Relaxed surfaces of PtTe2Cs2 (Immm)

Miller indices refer to the conventional cell with roughly a = 11.3 Å, b = 8.2 Å, c = 4.1 Å. A slab's termination, or an adsorbate's site, needn't be the most stable one. Unless it was free, the lattice is the bulk crystal's, which may come from another functional.

A (110) slab (4 Cs, 2 Pt and 4 Te atoms), relaxed in r2SCAN+rVV10:
10
Lattice="4.032 0 0 2.016 6.966 0 0 0 27.0524" pbc="T T F"
Cs 2.016 2.242 8.296
Te 2.016 5.973 8.761
Pt 4.032 4.976 10.186
Te 2.016 3.938 11.582
Cs 4.032 0.682 12.204
Cs 4.032 4.273 14.848
Te 2.016 1.016 15.471
Pt 2.016 6.945 16.866
Te 4.032 5.947 18.292
Cs 2.016 2.712 18.756

A (130) slab (12 Cs, 6 Pt and 12 Te atoms), relaxed in r2SCAN+rVV10:
30
Lattice="4.032 0 0 2.016 17.2823 0 0 0 33.1805" pbc="T T F"
Te 2.016 0.195 8.333
Cs 4.032 13.958 9.184
Pt 2.016 17.093 10.047
Cs 2.016 2.905 10.666
Te 2.016 11.254 10.942
Te 4.032 16.69 11.739
Cs 2.016 7.722 11.829
Pt 4.032 10.844 12.631
Te 4.032 4.841 13.355
Cs 2.016 14.068 13.508
Te 2.016 10.414 14.313
Cs 4.032 1.08 14.454
Pt 2.016 4.447 15.037
Cs 4.032 7.685 16.023
Te 4.032 15.677 16.454
Te 4.032 4.038 16.727
Cs 4.032 12.03 17.158
Pt 2.016 15.268 18.143
Cs 2.016 1.353 18.726
Te 2.016 9.301 18.868
Cs 2.016 5.647 19.672
Te 4.032 14.874 19.825
Pt 4.032 8.871 20.55
Te 4.032 3.025 21.441
Cs 2.016 11.993 21.351
Te 2.016 8.461 22.239
Cs 2.016 16.81 22.515
Pt 2.016 2.622 23.134
Cs 4.032 5.756 23.996
Te 4.032 2.237 24.848

A (100) slab (6 Cs, 3 Pt and 6 Te atoms), relaxed in r2SCAN+rVV10:
15
Lattice="4.032 0 0 0 8.308 0 0 0 32.0343" pbc="T T F"
Cs 0 4.154 8.456
Pt 0 0 10.406
Te 2.016 1.716 10.39
Te 2.016 6.592 10.39
Cs 0 4.154 12.682
Cs 2.016 0 13.758
Te 0 2.42 16.017
Pt 2.016 4.154 16.017
Te 0 5.888 16.017
Cs 2.016 0 18.276
Cs 0 4.154 19.352
Pt 0 0 21.628
Te 2.016 1.716 21.644
Te 2.016 6.592 21.644
Cs 0 4.154 23.578

A (010) slab (8 Cs, 4 Pt and 8 Te atoms), relaxed in r2SCAN+rVV10:
20
Lattice="4.032 0 0 0 11.1837 0 0 0 32.3033" pbc="T T F"
Te 2.016 0 8.338
Cs 2.016 3.175 9.995
Cs 2.016 8.009 9.995
Pt 0 0 10.096
Te 2.016 0 11.839
Te 0 5.592 12.227
Pt 2.016 5.592 13.954
Cs 0 2.21 14.129
Cs 0 8.974 14.129
Te 0 5.592 15.692
Te 2.016 0 16.612
Cs 2.016 3.382 18.174
Cs 2.016 7.802 18.174
Pt 0 0 18.349
Te 2.016 0 20.077
Te 0 5.592 20.464
Pt 2.016 5.592 22.207
Cs 0 2.417 22.308
Cs 0 8.766 22.308
Te 0 5.592 23.965
